Relaxed surfaces of Ce3Rh4 (R-3)

Miller indices refer to the conventional cell with roughly a = 13.0 Å, c = 5.7 Å. A slab's termination, or an adsorbate's site, needn't be the most stable one. Unless it was free, the lattice is the bulk crystal's, which may come from another functional.

A (4-3-11) slab with H added as an adsorbate (18 Ce, 1 H and 24 Rh atoms), relaxed in RPBE with the first 24 atoms held:
43
Lattice="8.5108 0 0 -0.9749 12.2223 0 0 0 23.4524" pbc="T T F"
Rh 0.462 9.425 7.058
Ce 5.759 0.698 7.302
Rh 2.993 4.878 7.603
Rh 3.289 10.11 7.581
Ce 1.594 7.503 7.66
Ce 1.015 2.627 7.798
Ce 5.92 4.663 7.804
Rh 7.229 7.148 7.767
Ce 6.138 9.517 8.017
Rh 7.265 12.003 7.98
Rh 4.048 2.246 8.101
Rh 4.444 7.328 8.459
Ce 1.715 11.621 8.632
Rh 0.136 4.93 8.85
Rh 7.203 2.172 9.311
Rh 4.672 11.385 9.75
Rh 0.176 9.591 9.922
Ce 3.135 4.997 10.029
Rh 1.921 1.683 10.315
Ce 7.017 7.027 10.51
Ce 3.57 8.82 10.57
Rh 5.896 4.344 10.696
Ce 7.247 12.09 10.822
Ce 4.774 1.661 10.882
Rh 1.492 7.059 11.301
Ce 0.113 3.699 11.381
Rh 2.083 11.391 11.543
Rh 6.218 9.632 11.762
Rh 4.446 6.094 12.318
Rh 3 3.361 12.547
Ce 0.586 9.358 12.684
Rh 7.644 6.308 13.107
Ce 4.199 10.981 13.378
Ce 1.718 0.975 13.593
Rh 4.548 1.037 13.617
Rh 7.096 2.191 13.554
Rh 3.143 8.232 13.569
Rh 7.299 11.893 13.582
Ce 5.66 3.971 13.72
Ce 5.853 7.826 13.895
Ce 2.03 5.818 13.961
Rh 0.607 4.042 14.18
H 2.548 9.388 14.662

A (4-3-11) slab (18 Ce and 24 Rh atoms), relaxed in RPBE with the first 25 atoms held:
42
Lattice="8.5108 0 0 -0.9749 12.2223 0 0 0 23.4524" pbc="T T F"
Rh 0.705 4.078 6.811
Ce 5.934 7.887 6.996
Ce 2.09 5.856 7.147
Ce 5.776 3.99 7.186
Rh 4.662 1.074 7.294
Ce 1.798 0.964 7.438
Rh 7.214 2.203 7.391
Rh 7.354 11.855 7.394
Ce 4.244 11.029 7.587
Rh 3.168 8.345 7.676
Rh 7.676 6.356 7.787
Ce 0.556 9.342 8.319
Rh 3.099 3.363 8.432
Rh 4.607 6.076 8.53
Rh 6.145 9.525 9.311
Rh 2.13 11.32 9.482
Ce 0.146 3.691 9.589
Rh 1.36 7.005 9.875
Ce 4.774 1.661 10.07
Ce 7.247 12.09 10.13
Rh 5.896 4.344 10.256
Ce 7.017 7.027 10.443
Ce 3.57 8.82 10.383
Rh 1.921 1.683 10.637
Ce 3.135 4.997 10.923
Rh 0.046 9.45 10.983
Rh 4.651 11.556 11.052
Rh 7.043 2.368 11.904
Rh 0.52 5.037 11.922
Ce 1.539 11.395 12.423
Rh 1.544 7.722 12.647
Rh 4.787 7.709 12.693
Rh 3.97 2.284 12.869
Ce 6.361 9.642 12.914
Rh 7.037 12.102 12.91
Ce 0.955 2.601 13.062
Ce 6.145 4.807 13.212
Rh 3.255 10.046 13.172
Rh 7.407 6.751 13.318
Ce 5.515 0.738 13.709
Ce 2.362 6.435 14.307
Rh 3.28 4.39 14.412

A (4-3-11) slab with OH added as an adsorbate (18 Ce, 1 H, 1 O and 24 Rh atoms), relaxed in RPBE with the first 25 atoms held:
44
Lattice="8.5108 0 0 -0.9749 12.2223 0 0 0 23.4524" pbc="T T F"
Rh 0.705 4.078 6.811
Ce 5.934 7.887 6.996
Ce 2.09 5.856 7.147
Ce 5.776 3.99 7.186
Rh 4.662 1.074 7.294
Ce 1.798 0.964 7.438
Rh 7.214 2.203 7.391
Rh 7.354 11.855 7.394
Ce 4.244 11.029 7.587
Rh 3.168 8.345 7.676
Rh 7.676 6.356 7.787
Ce 0.556 9.342 8.319
Rh 3.099 3.363 8.432
Rh 4.607 6.076 8.53
Rh 6.145 9.525 9.311
Rh 2.13 11.32 9.482
Ce 0.146 3.691 9.589
Rh 1.36 7.005 9.875
Ce 4.774 1.661 10.07
Ce 7.247 12.09 10.13
Rh 5.896 4.344 10.256
Ce 7.017 7.027 10.443
Ce 3.57 8.82 10.383
Rh 1.921 1.683 10.637
Ce 3.135 4.997 10.923
Rh 0.054 9.494 10.962
Rh 4.681 11.605 11.096
Rh 7.164 2.27 11.647
Rh 0.572 5.028 11.917
Ce 1.646 11.478 12.463
Rh 1.498 7.771 12.639
Rh 4.879 7.766 12.75
Rh 3.983 2.272 12.889
Ce 6.41 9.652 12.924
Rh 7.24 12.114 12.863
Rh 3.279 10.037 13.14
Ce 0.838 2.648 13.296
Ce 6.214 4.709 13.27
Rh 7.424 6.699 13.313
Ce 5.78 1.032 13.765
Rh 3.251 4.437 14.329
Ce 2.385 6.511 14.274
O 7.282 2.965 14.786
H 7.372 3.156 15.736

A (4-3-11) slab with OH added as an adsorbate (18 Ce, 1 H, 1 O and 24 Rh atoms), relaxed in RPBE with the first 24 atoms held:
44
Lattice="8.5108 0 0 -0.9749 12.2223 0 0 0 23.4524" pbc="T T F"
Rh 0.462 9.425 7.058
Ce 5.759 0.698 7.302
Rh 2.993 4.878 7.603
Rh 3.289 10.11 7.581
Ce 1.594 7.503 7.66
Ce 1.015 2.627 7.798
Ce 5.92 4.663 7.804
Rh 7.229 7.148 7.767
Ce 6.138 9.517 8.017
Rh 7.265 12.003 7.98
Rh 4.048 2.246 8.101
Rh 4.444 7.328 8.459
Ce 1.715 11.621 8.632
Rh 0.136 4.93 8.85
Rh 7.203 2.172 9.311
Rh 4.672 11.385 9.75
Rh 0.176 9.591 9.922
Ce 3.135 4.997 10.029
Rh 1.921 1.683 10.315
Ce 7.017 7.027 10.51
Ce 3.57 8.82 10.57
Rh 5.896 4.344 10.696
Ce 7.247 12.09 10.822
Ce 4.774 1.661 10.882
Rh 1.532 7.1 11.235
Ce 0.125 3.741 11.456
Rh 2.049 11.333 11.54
Rh 6.228 9.594 11.743
Rh 4.502 6.295 12.111
Rh 3.156 3.327 12.531
Ce 0.55 9.41 12.676
Rh 7.909 6.547 13.27
Rh 3.341 8.57 13.318
Ce 4.274 11.09 13.408
Ce 1.873 1.108 13.457
Rh 7.27 12.183 13.471
Rh 5.255 1.139 13.588
Ce 5.806 4.196 13.74
Rh 7.559 2.633 13.848
Ce 2.483 6.008 14.082
Ce 5.953 7.713 14.052
Rh 1.006 4.394 14.358
O 4.826 5.81 15.38
H 4.916 5.66 16.337

A (4-3-11) slab (18 Ce and 24 Rh atoms), relaxed in RPBE with the first 24 atoms held:
42
Lattice="8.5108 0 0 -0.9749 12.2223 0 0 0 23.4524" pbc="T T F"
Rh 0.462 9.425 7.058
Ce 5.759 0.698 7.302
Rh 2.993 4.878 7.603
Rh 3.289 10.11 7.581
Ce 1.594 7.503 7.66
Ce 1.015 2.627 7.798
Ce 5.92 4.663 7.804
Rh 7.229 7.148 7.767
Ce 6.138 9.517 8.017
Rh 7.265 12.003 7.98
Rh 4.048 2.246 8.101
Rh 4.444 7.328 8.459
Ce 1.715 11.621 8.632
Rh 0.136 4.93 8.85
Rh 7.203 2.172 9.311
Rh 4.672 11.385 9.75
Rh 0.176 9.591 9.922
Ce 3.135 4.997 10.029
Rh 1.921 1.683 10.315
Ce 7.017 7.027 10.51
Ce 3.57 8.82 10.57
Rh 5.896 4.344 10.696
Ce 7.247 12.09 10.822
Ce 4.774 1.661 10.882
Rh 1.373 6.942 11.167
Ce 0.104 3.706 11.367
Rh 2.12 11.393 11.551
Rh 6.243 9.641 11.796
Rh 4.555 6.058 12.419
Rh 3.03 3.348 12.547
Ce 0.589 9.338 12.647
Rh 7.627 6.321 13.145
Rh 3.144 8.331 13.269
Ce 4.211 11.011 13.416
Ce 1.727 0.97 13.578
Rh 4.561 1.052 13.637
Rh 7.117 2.188 13.57
Rh 7.307 11.88 13.584
Ce 5.692 3.975 13.773
Ce 2.039 5.807 13.843
Ce 5.918 7.886 13.934
Rh 0.622 4.042 14.155

A (14-50) slab (18 Ce and 24 Rh atoms), relaxed in RPBE with the first 14 atoms held:
42
Lattice="5.778 0 0 1.926 20.0792 0 0 0 21.1974" pbc="T T F"
Rh 4.236 14.402 10.322
Ce 5.273 19.991 10.274
Rh 1.542 11.264 10.409
Ce 2.432 17.448 10.36
Ce 2.432 8.28 10.513
Rh 5.394 8.875 10.512
Rh 0.963 5.737 10.599
Rh 3.852 5.737 10.599
Rh 2.31 2.599 10.686
Ce 5.273 3.194 10.684
Rh 0.384 0.21 10.789
Ce 1.421 14.105 10.838
Ce 4.358 11.562 10.923
Rh 5.394 17.151 10.876
Ce 0.48 0.854 7.821
Rh 1.904 7.939 7.784
Ce 3.271 12.941 7.877
Ce 6.3 10.539 7.951
Rh 6.469 18.107 8.034
Rh 3.561 18.937 7.965
Rh 4.246 1.994 8.133
Ce 5.267 16.124 8.052
Rh 5.59 4.445 8.258
Ce 5.33 7.208 8.32
Rh 2.499 15.604 8.306
Ce 2.355 4.651 8.404
Rh 3.537 10.301 8.379
Rh 6.148 13.121 8.351
Rh 4.168 1.173 12.818
Ce 5.35 6.822 12.793
Rh 3.483 18.432 12.846
Ce 2.374 4.266 12.878
Rh 2.114 7.029 12.939
Rh 7.131 15.949 12.891
Rh 3.459 9.48 13.064
Ce 4.363 15.429 13.146
Ce 1.404 0.935 13.246
Rh 6.069 12.616 13.233
Rh 3.161 13.447 13.163
Ce 6.359 18.612 13.32
Rh 5.8 3.534 13.413
Ce 1.446 10.62 13.376

A (14-50) slab with H added as an adsorbate (18 Ce, 1 H and 24 Rh atoms), relaxed in RPBE with the first 22 atoms held:
43
Lattice="5.778 0 0 1.926 20.0792 0 0 0 21.1974" pbc="T T F"
Rh 1.904 7.939 6.534
Ce 0.48 0.854 6.571
Ce 3.271 12.941 6.627
Ce 6.3 10.539 6.701
Rh 3.561 18.937 6.715
Ce 5.267 16.124 6.802
Rh 6.469 18.107 6.784
Rh 4.246 1.994 6.883
Rh 5.59 4.445 7.008
Ce 5.33 7.208 7.07
Rh 3.537 10.301 7.129
Rh 6.148 13.121 7.101
Rh 2.499 15.604 7.056
Ce 2.355 4.651 7.154
Ce 5.273 19.991 9.024
Rh 4.236 14.402 9.072
Ce 2.432 17.448 9.11
Rh 1.542 11.264 9.159
Rh 0.963 5.737 9.349
Rh 3.852 5.737 9.349
Ce 2.432 8.28 9.263
Rh 5.394 8.875 9.262
Rh 2.424 2.398 9.189
Ce 5.371 3.12 9.489
Ce 1.4 14.111 9.614
Rh 0.446 0.126 9.7
Rh 5.375 17.223 9.729
Ce 4.407 11.655 9.772
Ce 2.455 4.266 11.49
Ce 5.371 6.872 11.541
Rh 4.175 1.266 11.584
Rh 7.156 15.823 11.594
Rh 2.074 7.064 11.714
Rh 3.458 9.495 11.763
Rh 3.477 18.519 11.807
Ce 4.359 15.464 11.898
Rh 3.196 13.472 12.027
Ce 1.499 0.998 12.1
Ce 1.464 10.685 12.134
Rh 6.118 12.693 12.125
Ce 6.469 18.649 12.113
Rh 5.96 3.498 12.213
H 4.101 17.817 13.215

A (14-50) slab with H added as an adsorbate (18 Ce, 1 H and 24 Rh atoms), relaxed in RPBE with the first 22 atoms held:
43
Lattice="5.778 0 0 1.926 20.0792 0 0 0 21.1974" pbc="T T F"
Rh 1.904 7.939 6.534
Ce 0.48 0.854 6.571
Ce 3.271 12.941 6.627
Ce 6.3 10.539 6.701
Rh 3.561 18.937 6.715
Ce 5.267 16.124 6.802
Rh 6.469 18.107 6.784
Rh 4.246 1.994 6.883
Rh 5.59 4.445 7.008
Ce 5.33 7.208 7.07
Rh 3.537 10.301 7.129
Rh 6.148 13.121 7.101
Rh 2.499 15.604 7.056
Ce 2.355 4.651 7.154
Ce 5.273 19.991 9.024
Rh 4.236 14.402 9.072
Ce 2.432 17.448 9.11
Rh 1.542 11.264 9.159
Rh 0.963 5.737 9.349
Rh 3.852 5.737 9.349
Ce 2.432 8.28 9.263
Rh 5.394 8.875 9.262
Rh 2.441 2.434 9.199
Ce 5.381 3.117 9.493
Rh 0.43 0.177 9.634
Ce 1.406 14.094 9.637
Rh 5.428 17.185 9.698
Ce 4.429 11.714 9.834
Ce 2.452 4.225 11.507
Rh 4.165 1.207 11.584
Ce 5.362 6.823 11.557
Rh 7.136 15.796 11.623
Rh 2.016 7 11.744
Rh 3.439 9.383 11.684
Rh 3.506 18.424 11.655
Ce 4.34 15.446 11.895
Ce 1.449 0.924 12.06
Ce 1.524 10.708 12.13
Ce 6.38 18.622 12.079
Rh 5.953 3.431 12.231
Rh 3.142 13.493 12.209
Rh 6.144 12.717 12.261
H 4.372 12.202 12.475

A (14-50) slab with H added as an adsorbate (18 Ce, 1 H and 24 Rh atoms), relaxed in RPBE with the first 22 atoms held:
43
Lattice="5.778 0 0 1.926 20.0792 0 0 0 21.1974" pbc="T T F"
Rh 1.904 7.939 6.534
Ce 0.48 0.854 6.571
Ce 3.271 12.941 6.627
Ce 6.3 10.539 6.701
Rh 3.561 18.937 6.715
Ce 5.267 16.124 6.802
Rh 6.469 18.107 6.784
Rh 4.246 1.994 6.883
Rh 5.59 4.445 7.008
Ce 5.33 7.208 7.07
Rh 3.537 10.301 7.129
Rh 6.148 13.121 7.101
Rh 2.499 15.604 7.056
Ce 2.355 4.651 7.154
Ce 5.273 19.991 9.024
Rh 4.236 14.402 9.072
Ce 2.432 17.448 9.11
Rh 1.542 11.264 9.159
Rh 0.963 5.737 9.349
Rh 3.852 5.737 9.349
Ce 2.432 8.28 9.263
Rh 5.394 8.875 9.262
Rh 2.427 2.403 9.185
Ce 5.378 3.116 9.492
Ce 1.447 14.11 9.619
Rh 5.369 17.156 9.631
Rh 0.424 0.16 9.724
Ce 4.426 11.627 9.754
Ce 2.458 4.239 11.518
Ce 5.372 6.815 11.539
Rh 4.074 1.274 11.604
Rh 2.122 7.006 11.689
Rh 3.548 18.351 11.697
Rh 3.499 9.436 11.781
Rh 7.185 16.314 11.756
Ce 4.409 15.373 11.889
Rh 3.251 13.39 11.994
Ce 1.44 0.948 12.071
Ce 1.499 10.592 12.13
Rh 6.161 12.615 12.063
Ce 6.286 18.654 12.123
Rh 5.92 3.469 12.199
H 2.789 17.241 12.85

A (14-50) slab with OH added as an adsorbate (18 Ce, 1 H, 1 O and 24 Rh atoms), relaxed in RPBE with the first 22 atoms held:
44
Lattice="5.778 0 0 1.926 20.0792 0 0 0 21.1974" pbc="T T F"
Rh 1.904 7.939 6.534
Ce 0.48 0.854 6.571
Ce 3.271 12.941 6.627
Ce 6.3 10.539 6.701
Rh 3.561 18.937 6.715
Ce 5.267 16.124 6.802
Rh 6.469 18.107 6.784
Rh 4.246 1.994 6.883
Rh 5.59 4.445 7.008
Ce 5.33 7.208 7.07
Rh 3.537 10.301 7.129
Rh 6.148 13.121 7.101
Rh 2.499 15.604 7.056
Ce 2.355 4.651 7.154
Ce 5.273 19.991 9.024
Rh 4.236 14.402 9.072
Ce 2.432 17.448 9.11
Rh 1.542 11.264 9.159
Rh 0.963 5.737 9.349
Rh 3.852 5.737 9.349
Ce 2.432 8.28 9.263
Rh 5.394 8.875 9.262
Rh 2.505 2.418 9.177
Ce 5.502 3.113 9.491
Rh 0.455 0.132 9.59
Ce 1.399 14.126 9.602
Rh 5.402 17.166 9.632
Ce 4.396 11.661 9.753
Rh 4.237 1.174 11.531
Ce 2.657 4.288 11.587
Ce 5.246 6.891 11.644
Rh 1.844 7.145 11.738
Rh 3.412 9.526 11.72
Rh 7.137 16.11 11.719
Rh 3.578 18.442 11.654
Ce 4.357 15.514 11.944
Rh 3.151 13.552 11.982
Ce 1.54 0.92 12.111
Ce 1.423 10.735 12.111
Rh 6.084 12.758 12.086
Ce 6.432 18.621 12.094
Rh 0.375 3.102 12.344
O 4.045 5.456 13.143
H 4.49 4.971 13.861

A (14-50) slab with OH added as an adsorbate (18 Ce, 1 H, 1 O and 24 Rh atoms), relaxed in RPBE with the first 22 atoms held:
44
Lattice="5.778 0 0 1.926 20.0792 0 0 0 21.1974" pbc="T T F"
Rh 1.904 7.939 6.534
Ce 0.48 0.854 6.571
Ce 3.271 12.941 6.627
Ce 6.3 10.539 6.701
Rh 3.561 18.937 6.715
Ce 5.267 16.124 6.802
Rh 6.469 18.107 6.784
Rh 4.246 1.994 6.883
Rh 5.59 4.445 7.008
Ce 5.33 7.208 7.07
Rh 3.537 10.301 7.129
Rh 6.148 13.121 7.101
Rh 2.499 15.604 7.056
Ce 2.355 4.651 7.154
Ce 5.273 19.991 9.024
Rh 4.236 14.402 9.072
Ce 2.432 17.448 9.11
Rh 1.542 11.264 9.159
Rh 0.963 5.737 9.349
Rh 3.852 5.737 9.349
Ce 2.432 8.28 9.263
Rh 5.394 8.875 9.262
Rh 2.426 2.472 9.196
Ce 5.416 3.139 9.502
Rh 0.419 0.176 9.591
Ce 1.373 14.112 9.618
Rh 5.403 17.169 9.698
Ce 4.371 11.651 9.76
Rh 4.07 1.165 11.506
Ce 2.575 4.201 11.572
Rh 3.335 9.382 11.637
Rh 7.113 15.822 11.646
Rh 3.409 18.395 11.63
Rh 2.522 6.66 11.681
Ce 5.452 6.941 11.704
Ce 4.299 15.349 11.912
Rh 3.078 13.397 12.04
Ce 1.32 0.948 12.09
Rh 6.011 12.598 12.067
Ce 6.296 18.565 12.053
Ce 1.31 10.522 12.185
Rh 5.932 3.166 12.326
O 5.889 8.639 13.254
H 5.055 8.897 13.697

A (14-50) slab (18 Ce and 24 Rh atoms), relaxed in RPBE with the first 22 atoms held:
42
Lattice="5.778 0 0 1.926 20.0792 0 0 0 21.1974" pbc="T T F"
Rh 1.904 7.939 6.534
Ce 0.48 0.854 6.571
Ce 3.271 12.941 6.627
Ce 6.3 10.539 6.701
Rh 3.561 18.937 6.715
Ce 5.267 16.124 6.802
Rh 6.469 18.107 6.784
Rh 4.246 1.994 6.883
Rh 5.59 4.445 7.008
Ce 5.33 7.208 7.07
Rh 3.537 10.301 7.129
Rh 6.148 13.121 7.101
Rh 2.499 15.604 7.056
Ce 2.355 4.651 7.154
Ce 5.273 19.991 9.024
Rh 4.236 14.402 9.072
Ce 2.432 17.448 9.11
Rh 1.542 11.264 9.159
Rh 0.963 5.737 9.349
Rh 3.852 5.737 9.349
Ce 2.432 8.28 9.263
Rh 5.394 8.875 9.262
Rh 2.437 2.439 9.205
Ce 5.373 3.113 9.493
Ce 1.397 14.131 9.604
Rh 0.432 0.177 9.652
Rh 5.411 17.186 9.668
Ce 4.405 11.642 9.753
Ce 2.439 4.246 11.523
Ce 5.361 6.834 11.538
Rh 4.161 1.215 11.599
Rh 2.099 7.028 11.699
Rh 7.174 15.947 11.652
Rh 3.52 18.411 11.657
Rh 3.466 9.473 11.775
Ce 4.377 15.443 11.914
Ce 1.472 0.925 12.05
Rh 3.182 13.466 11.972
Ce 1.469 10.643 12.127
Rh 6.115 12.659 12.061
Ce 6.386 18.617 12.081
Rh 5.92 3.489 12.197

A (41-50) slab (24 Ce and 32 Rh atoms), relaxed in RPBE with the first 22 atoms held:
56
Lattice="5.778 0 0 -1.926 20.0792 0 0 0 25.2004" pbc="T T F"
Rh 3.468 5.202 10.749
Rh -0.384 17.667 10.884
Ce 0.506 5.289 11.337
Ce 1.421 0.448 11.379
Rh 0 12.908 11.358
Rh 2.889 12.908 11.358
Rh 0.384 8.149 11.833
Rh 4.236 0.534 11.968
Ce 3.347 7.682 12.202
Ce -1.421 15.301 12.222
Rh 1.542 15.854 12.442
Rh 0.384 2.79 12.758
Ce 3.347 3.344 12.978
Ce 4.358 10.963 12.999
Rh 3.468 18.111 13.233
Rh 1.542 10.496 13.368
Rh 1.926 5.737 13.842
Rh 4.815 5.737 13.842
Ce 0.506 18.197 13.822
Ce 1.421 13.356 13.863
Rh 2.31 0.978 14.317
Rh 4.236 13.443 14.452
Ce -0.338 18.341 8.049
Ce 2.168 5.021 8.113
Rh 2.685 17.948 8.181
Rh 2.771 0.17 8.444
Rh 5.13 5.554 8.509
Rh -0.017 0.776 8.715
Ce 4.704 7.891 8.943
Rh 1.346 12.845 8.913
Ce 4.26 13.092 8.887
Rh 4.192 15.665 9.198
Rh 1.804 7.251 9.436
Ce 4.568 2.541 9.546
Rh 1.862 2.921 9.546
Ce 1.344 15.201 9.608
Rh 4.469 10.301 10.305
Ce 1.574 10.36 10.411
Ce 2.478 18.391 10.541
Ce 5.226 0.254 14.66
Ce 0.352 8.285 14.79
Rh 3.235 8.344 14.895
Ce 0.582 3.444 15.593
Rh 0.064 15.724 15.655
Ce 3.137 16.104 15.654
Rh 0.122 11.394 15.764
Rh 3.512 2.98 16.003
Ce 3.444 5.553 16.314
Rh 0.58 5.8 16.288
Ce 3 10.754 16.257
Rh 1.943 17.869 16.485
Rh 2.574 13.091 16.692
Rh -0.845 18.475 16.756
Rh 5.019 0.697 17.019
Ce -0.242 13.624 17.087
Ce 2.264 0.304 17.151

A (41-50) slab (24 Ce and 32 Rh atoms), relaxed in RPBE with the first 28 atoms held:
56
Lattice="5.778 0 0 -1.926 20.0792 0 0 0 25.2004" pbc="T T F"
Ce -0.338 18.341 6.799
Ce 2.168 5.021 6.863
Rh 2.685 17.948 6.931
Rh 2.771 0.17 7.194
Rh 5.13 5.554 7.259
Rh -0.017 0.776 7.465
Ce 4.26 13.092 7.637
Ce 4.704 7.891 7.693
Rh 1.346 12.845 7.663
Rh 4.192 15.665 7.948
Rh 1.804 7.251 8.186
Ce 4.568 2.541 8.296
Rh 1.862 2.921 8.296
Ce 1.344 15.201 8.358
Rh 4.469 10.301 9.055
Ce 1.574 10.36 9.161
Ce 2.478 18.391 9.291
Rh 3.468 5.202 9.499
Rh -0.384 17.667 9.634
Ce 1.421 0.448 10.129
Ce 0.506 5.289 10.087
Rh 0 12.908 10.108
Rh 2.889 12.908 10.108
Rh 0.384 8.149 10.583
Rh 4.236 0.534 10.718
Ce 3.347 7.682 10.952
Ce -1.421 15.301 10.972
Rh 1.542 15.854 11.192
Rh 0.415 2.71 11.268
Ce 3.397 3.358 11.741
Ce 4.592 10.866 11.705
Rh 3.458 18.005 11.84
Rh 1.949 10.161 12.156
Rh 1.981 5.728 12.476
Rh 4.868 5.763 12.536
Ce 1.576 13.177 12.47
Ce 0.472 18.142 12.61
Rh 2.23 0.964 12.93
Rh 4.438 13.417 12.945
Ce 5.183 0.139 13.368
Ce 0.389 8.223 13.613
Rh 3.352 8.133 13.798
Ce 0.626 3.316 14.228
Rh 0.266 11.278 14.34
Rh 0.126 15.643 14.338
Ce 3.136 16.042 14.34
Rh 3.561 2.829 14.741
Rh 0.661 5.634 14.924
Ce 3.505 5.35 15.044
Ce 3.138 10.611 14.96
Rh 2.763 12.987 15.216
Rh 1.961 17.779 15.26
Rh -0.833 18.349 15.482
Rh 5.018 0.521 15.734
Ce -0.117 13.572 15.683
Ce 2.246 0.216 15.837

A (41-50) slab with H added as an adsorbate (48 Ce, 1 H and 64 Rh atoms), relaxed in RPBE with the first 56 atoms held:
113
Lattice="11.5561 0 0 -1.926 20.0792 0 0 0 25.2004" pbc="T T F"
Ce -0.338 18.341 6.799
Ce 5.44 18.341 6.799
Ce 2.168 5.021 6.863
Ce 7.946 5.021 6.863
Rh 2.685 17.948 6.931
Rh 8.463 17.948 6.931
Rh 2.771 0.17 7.194
Rh 8.549 0.17 7.194
Rh 5.13 5.554 7.259
Rh 10.909 5.554 7.259
Rh -0.017 0.776 7.465
Rh 5.761 0.776 7.465
Ce 4.26 13.092 7.637
Ce 10.038 13.092 7.637
Ce 4.704 7.891 7.693
Ce 10.482 7.891 7.693
Rh 1.346 12.845 7.663
Rh 7.124 12.845 7.663
Rh 4.192 15.665 7.948
Rh 9.97 15.665 7.948
Rh 1.804 7.251 8.186
Rh 7.582 7.251 8.186
Ce 4.568 2.541 8.296
Ce 10.346 2.541 8.296
Rh 1.862 2.921 8.296
Rh 7.64 2.921 8.296
Ce 1.344 15.201 8.358
Ce 7.122 15.201 8.358
Rh 4.469 10.301 9.055
Rh 10.247 10.301 9.055
Ce 1.574 10.36 9.161
Ce 7.352 10.36 9.161
Ce 2.478 18.391 9.291
Ce 8.256 18.391 9.291
Rh 3.468 5.202 9.499
Rh 9.246 5.202 9.499
Rh -0.384 17.667 9.634
Rh 5.394 17.667 9.634
Ce 1.421 0.448 10.129
Ce 7.199 0.448 10.129
Ce 0.506 5.289 10.087
Ce 6.284 5.289 10.087
Rh 0 12.908 10.108
Rh 2.889 12.908 10.108
Rh 5.778 12.908 10.108
Rh 8.667 12.908 10.108
Rh 0.384 8.149 10.583
Rh 6.162 8.149 10.583
Rh 4.236 0.534 10.718
Rh 10.014 0.534 10.718
Ce 3.347 7.682 10.952
Ce 9.125 7.682 10.952
Ce -1.421 15.301 10.972
Ce 4.358 15.301 10.972
Rh 1.542 15.854 11.192
Rh 7.32 15.854 11.192
Rh 0.407 2.71 11.248
Rh 6.176 2.723 11.275
Ce 3.375 3.375 11.741
Ce 9.168 3.363 11.741
Ce 4.591 10.869 11.705
Ce 10.377 10.856 11.71
Rh 3.454 18.01 11.843
Rh 9.233 18.003 11.836
Rh 7.712 10.183 12.145
Rh 1.931 10.175 12.154
Rh 1.954 5.745 12.531
Rh 7.742 5.748 12.487
Rh 4.855 5.77 12.547
Rh 10.633 5.759 12.508
Ce 1.571 13.188 12.471
Ce 7.352 13.19 12.47
Ce 0.477 18.145 12.606
Ce 6.237 18.147 12.609
Rh 2.217 0.972 12.918
Rh 7.997 0.963 12.91
Rh 4.433 13.42 12.946
Rh 10.213 13.417 12.942
Ce 10.955 0.124 13.362
Ce 5.176 0.173 13.358
Ce 6.178 8.231 13.605
Ce 0.41 8.216 13.651
Rh 3.371 8.166 13.766
Rh 9.133 8.165 13.777
Ce 0.579 3.304 14.227
Ce 6.393 3.37 14.211
Rh 0.266 11.291 14.35
Rh 6.045 11.293 14.346
Rh 0.123 15.654 14.338
Rh 5.899 15.658 14.335
Ce 3.14 16.058 14.343
Ce 8.91 16.063 14.341
Rh 9.342 2.816 14.699
Rh 3.502 2.885 14.722
Ce 3.426 5.414 15.045
Rh 0.519 5.698 14.975
Rh 6.452 5.653 14.965
Ce 3.145 10.646 14.959
Ce 8.915 10.633 14.957
Ce 9.309 5.397 15.063
Rh 2.759 13.019 15.222
Rh 8.536 13.011 15.216
Rh 1.964 17.804 15.249
Rh 7.723 17.791 15.265
Rh -0.83 18.362 15.481
Rh 4.929 18.392 15.48
Rh 10.795 0.519 15.729
Rh 5.001 0.587 15.715
Ce -0.122 13.586 15.684
Ce 5.661 13.587 15.686
Ce 2.246 0.237 15.823
Ce 8.02 0.251 15.823
H 0.911 5.746 16.587
